Relaxed structures: amorphous SiO2/HfO2 with an oxide layer of 75% Ga and 25% Lu

Each slab has the added oxide between SiO2 below and HfO2 above. Learned potentials melted, quenched and relaxed it. DFT then relaxed only its middle, for up to 12 steps.

A slab (Ga6Hf24Lu2O108Si24), relaxed in r2SCAN:
164
Lattice="10.5 0 0 0 10.5 0 0 0 29" pbc="T T F"
O 7.371 4.934 5.402
O 4.651 5.591 5.374
O 1.428 1.684 5.649
O 9.384 2.866 5.644
O 2.756 3.813 5.61
O 6.246 7.569 5.588
O 9.777 0.232 5.913
Si 6.162 5.963 5.891
O 4.251 1.66 6.076
Si 10.389 1.69 6.217
Si 8.045 3.649 6.23
Si 3.29 5.213 6.192
O 2.093 6.323 6.205
O 6.211 10.37 6.214
Si 2.782 2.344 6.298
O 6.855 2.518 6.253
O 8.3 8.687 6.362
Si 6.706 8.83 6.534
O 0.492 8.458 6.552
Si 5.757 1.38 6.689
Si 9.676 9.382 6.797
Si 1.117 7.121 7.243
O 6.214 5.723 7.496
O 8.59 4.231 7.67
O 3.717 4.89 7.723
O 10.267 6.33 7.729
O 10.495 1.789 7.849
O 2.528 2.356 7.916
O 6.161 8.542 8.031
O 5.701 1.542 8.302
O 9.468 9.701 8.368
O 0.676 4.146 8.534
Si 9.78 4.975 8.495
Si 5.046 5.304 8.528
O 2.06 7.514 8.514
Si 1.121 2.605 8.69
O 4.746 6.659 9.337
O 5.455 4.031 9.38
Si 5.386 8.147 9.368
O 4.294 9.349 9.471
Si 5.57 2.435 9.646
O 9.246 5.192 10.027
Si 9.687 9.58 9.952
Si 1.589 7.505 10.081
O 0.408 8.568 10.225
O 1.333 2.376 10.276
O 10.201 0.496 10.551
O 4.405 1.92 10.591
O 6.937 2.412 10.581
O 1.009 6.132 10.679
O 2.425 0.123 10.819
O 6.144 8.109 10.804
O 8.447 9.13 10.813
Si 3.5 9.448 10.862
O 2.812 7.99 11.014
Si 1.091 1.016 11.113
Si 10.08 5.688 11.346
Si 6.78 2.804 12.128
O 4.586 9.743 12.081
O 9.262 6.694 12.287
Si 5.693 8.47 12.312
O 0.054 4.451 12.395
Lu 3.844 1.75 12.534
Ga 8.639 8.432 12.48
O 1.209 1.146 12.708
O 5.395 3.59 12.657
O 7.981 3.59 12.813
O 6.512 1.365 12.975
O 4.892 7.27 13.009
O 2.533 3.321 13.275
Si 1.421 4.516 13.324
O 1.998 5.976 13.275
O 6.956 8.74 13.289
O 2.308 8.87 13.466
O 9.74 9.382 13.566
Hf 3.243 7.272 14.079
Hf 0.929 10.062 14.089
Ga 5.673 4.323 14.382
Lu 9.08 3.908 14.48
O 3.29 1.028 14.605
Si 6.805 1.474 14.568
O 0.774 4.056 14.797
O 4.273 5.318 14.837
O 8.361 1.768 14.912
Ga 1.959 2.452 14.994
O 7.285 5.179 15.144
O 5.841 2.635 15.247
O 6.145 0.204 15.295
O 0.621 1.227 15.432
O 4.249 8.627 15.552
O 0.946 8.985 15.83
O 8.09 7.706 15.945
O 2.557 6.8 16.025
Hf 6.108 8.76 16.022
Hf 4.343 1.077 16.296
Ga 9.545 1.439 16.365
O 3.199 2.867 16.365
Ga 3.296 5.152 16.371
Si 7.408 6.247 16.419
O 9.533 3.237 16.729
O 10.45 6.527 16.973
O 6.04 6.896 17.015
Hf 9.953 8.395 16.964
Hf 2.684 8.476 17.157
O 9.038 10.457 17.342
O 2.99 0.017 17.368
O 1.845 4.605 17.551
O 8.227 5.503 17.601
O 5.575 9.905 17.558
Hf 10.398 4.737 17.731
O 4.5 4.774 17.729
O 1.026 8.903 18.312
O 4.675 1.919 18.357
Hf 3.101 3.301 18.517
O 3.775 7.617 18.592
O 1.545 2.092 18.766
O 8.684 8.177 18.763
Hf 4.716 6.031 19.245
Ga 8.528 10.009 19.179
Hf 1.459 0.206 19.274
Hf 5.013 0.229 19.306
Hf 8.39 6.341 19.512
O 9.938 5.08 19.651
O 6.627 5.546 19.828
O 3.352 4.716 19.947
O 6.86 10.235 19.88
O 10.108 10.417 19.95
O 3.243 10.154 19.976
O 1.451 1.009 21.577
O 4.946 1.007 21.571
O 8.454 1.01 21.569
O 1.451 6.257 21.574
O 4.949 6.258 21.574
O 8.452 6.261 21.571
O 1.449 3.735 21.767
O 4.946 3.736 21.763
O 8.448 3.738 21.764
O 1.452 8.984 21.765
O 4.947 8.986 21.769
O 8.451 8.99 21.765
Hf 3.198 4.856 22.058
Hf 6.698 4.855 22.057
Hf 10.198 4.855 22.057
Hf 3.199 10.104 22.063
Hf 6.699 10.104 22.056
Hf 10.202 10.106 22.058
Hf 1.449 2.271 23.159
Hf 4.947 2.27 23.152
Hf 8.449 2.269 23.152
Hf 1.449 7.52 23.157
Hf 4.949 7.519 23.157
Hf 8.45 7.522 23.154
O 3.2 0.981 23.531
O 6.7 0.98 23.522
O 10.199 0.981 23.529
O 3.199 6.23 23.529
O 6.7 6.231 23.526
O 10.2 6.232 23.525
O 3.199 3.422 23.585
O 6.696 3.42 23.578
O 10.197 3.421 23.582
O 3.198 8.671 23.589
O 6.699 8.671 23.582
O 10.2 8.673 23.583

A slab (Ga6Hf24Lu2O108Si24), relaxed in r2SCAN:
164
Lattice="10.5 0 0 0 10.5 0 0 0 29" pbc="T T F"
O 0.847 8.879 5.239
O 0.932 1.259 5.455
O 0.265 6.257 5.566
O 2.784 7.264 5.582
Si 1.23 7.497 6.01
Si 0.783 10.255 6.091
O 1.045 3.868 6.16
O 8.918 4.305 6.229
O 5.348 8.243 6.192
O 4.71 5.647 6.319
Si 4.135 7.156 6.439
Si 10.377 4.962 6.473
Si 1.398 2.364 6.584
O 9.794 10.191 6.687
O 8.168 1.87 6.81
O 2.973 2.084 6.886
O 4.761 0.127 6.976
O 6.418 3.913 7.007
O 2.071 10.156 7.109
Si 7.937 3.423 7.184
O 7.31 9.97 7.192
Si 5.804 9.42 7.26
Si 8.584 0.428 7.434
Si 3.33 0.616 7.515
Si 5.347 4.935 7.635
O 1.03 7.616 7.639
O 0.608 2.029 7.965
O 10.328 5.417 8.036
O 3.703 7.353 7.997
O 4.253 4.157 8.544
O 5.888 6.121 8.657
O 8.192 3.64 8.757
Si 0.256 6.779 8.804
O 5.713 8.797 8.764
O 9.165 0.664 8.956
O 3.46 0.611 9.123
Si 4.938 7.411 9.054
Si 0.042 1.407 9.342
O 9.548 7.713 9.544
O 1.346 6.731 9.996
O 1.109 0.523 10.135
Si 3.808 3.843 10.081
Si 8.908 3.577 10.187
O 2.774 2.637 10.301
O 10.212 2.65 10.281
Si 2.63 1.022 10.421
O 9.503 5.025 10.572
O 4.609 7.28 10.592
O 2.949 4.996 10.824
O 5.18 3.713 10.954
Si 8.939 8.24 11
O 7.456 8.948 11.074
Si 1.983 6.147 11.331
O 7.928 3.063 11.353
O 3.165 0.414 11.777
O 9.92 9.162 11.94
O 8.716 6.929 11.957
Si 9.601 5.613 12.073
Si 4.562 7.086 12.187
O 0.727 5.817 12.363
O 2.893 7.057 12.356
O 6.011 0.306 12.514
Si 6.713 9.358 12.508
Si 5.198 4.027 12.56
O 4.997 5.628 12.751
O 5.505 8.229 12.839
Ga 4.402 0.985 12.953
Si 8.057 3.288 12.964
O 4.069 2.962 13.123
O 9.036 4.598 13.174
O 6.532 3.64 13.373
Si 9.548 9.162 13.582
O 7.91 9.324 13.627
O 8.662 2.095 13.807
O 1.449 1.857 14.01
O 10.068 7.809 14.251
O 2.497 8.701 14.317
Lu 1.422 6.921 14.443
O 10.357 10.412 14.354
Ga 2.674 3.15 14.463
O 3.641 0.649 14.569
Ga 1.829 10.415 14.619
Ga 10.211 1.881 14.685
O 2.467 4.949 14.818
O 3.743 2.999 15.989
O 0.088 2.88 16.134
Lu 3.676 8.482 16.135
Ga 4.077 1.177 16.319
O 4.606 6.483 16.403
Ga 3.44 4.971 16.484
O 1.986 10.14 16.515
O 5.139 10.156 16.462
O 1.768 7.166 16.573
O 1.951 4.728 17.807
O 9.74 1.208 17.982
Hf 0.489 3.129 18.041
O 9.856 4.999 18.011
O 7.032 8.31 18
O 6.978 1.379 18.137
O 4.458 1.51 18.14
O 4.511 4.653 18.124
O 7.014 4.829 18.063
Hf 0.659 6.546 18.139
O 10.149 8.384 18.082
O 1.744 1.555 18.199
O 4.478 8.37 18.178
Hf 0.644 10.281 18.151
Hf 5.863 6.578 18.273
Hf 5.938 10.054 18.375
Hf 5.97 3.111 18.571
O 2.154 6.721 19.507
Hf 8.608 8.332 19.546
O 2.161 9.949 19.493
Hf 8.534 1.324 19.596
Hf 3.191 4.821 19.643
Hf 8.535 4.906 19.582
Hf 3.136 1.455 19.66
O 7.427 6.629 19.768
Hf 3.335 8.366 19.754
O 7.478 10.041 19.801
O 7.401 3.136 19.948
O 9.9 3.095 19.889
O 2.121 3.212 19.952
O 4.708 6.56 20.024
O 9.961 6.608 20.041
O 9.995 10.153 20.046
O 4.665 3.101 20.126
O 4.697 10.126 20.069
O 3.572 1.37 21.726
O 8.819 1.368 21.722
O 3.567 4.862 21.728
O 8.816 4.862 21.729
O 3.57 8.361 21.729
O 8.819 8.359 21.727
O 0.845 1.364 21.922
O 6.096 1.363 21.918
O 0.842 4.863 21.931
O 6.093 4.862 21.925
O 0.844 8.361 21.925
O 6.094 8.362 21.922
Hf 4.979 3.112 22.21
Hf 10.229 3.113 22.215
Hf 4.979 6.61 22.212
Hf 10.23 6.612 22.218
Hf 4.982 10.113 22.211
Hf 10.233 10.113 22.209
Hf 2.317 1.363 23.309
Hf 7.566 1.363 23.306
Hf 2.316 4.861 23.314
Hf 7.564 4.861 23.312
Hf 2.315 8.361 23.313
Hf 7.565 8.361 23.31
O 1.167 3.111 23.741
O 3.608 3.112 23.684
O 6.417 3.111 23.735
O 8.858 3.111 23.686
O 1.167 6.615 23.745
O 3.607 6.612 23.683
O 6.416 6.613 23.738
O 8.857 6.612 23.688
O 1.169 10.114 23.736
O 3.61 10.115 23.681
O 6.419 10.114 23.735
O 8.858 10.115 23.676
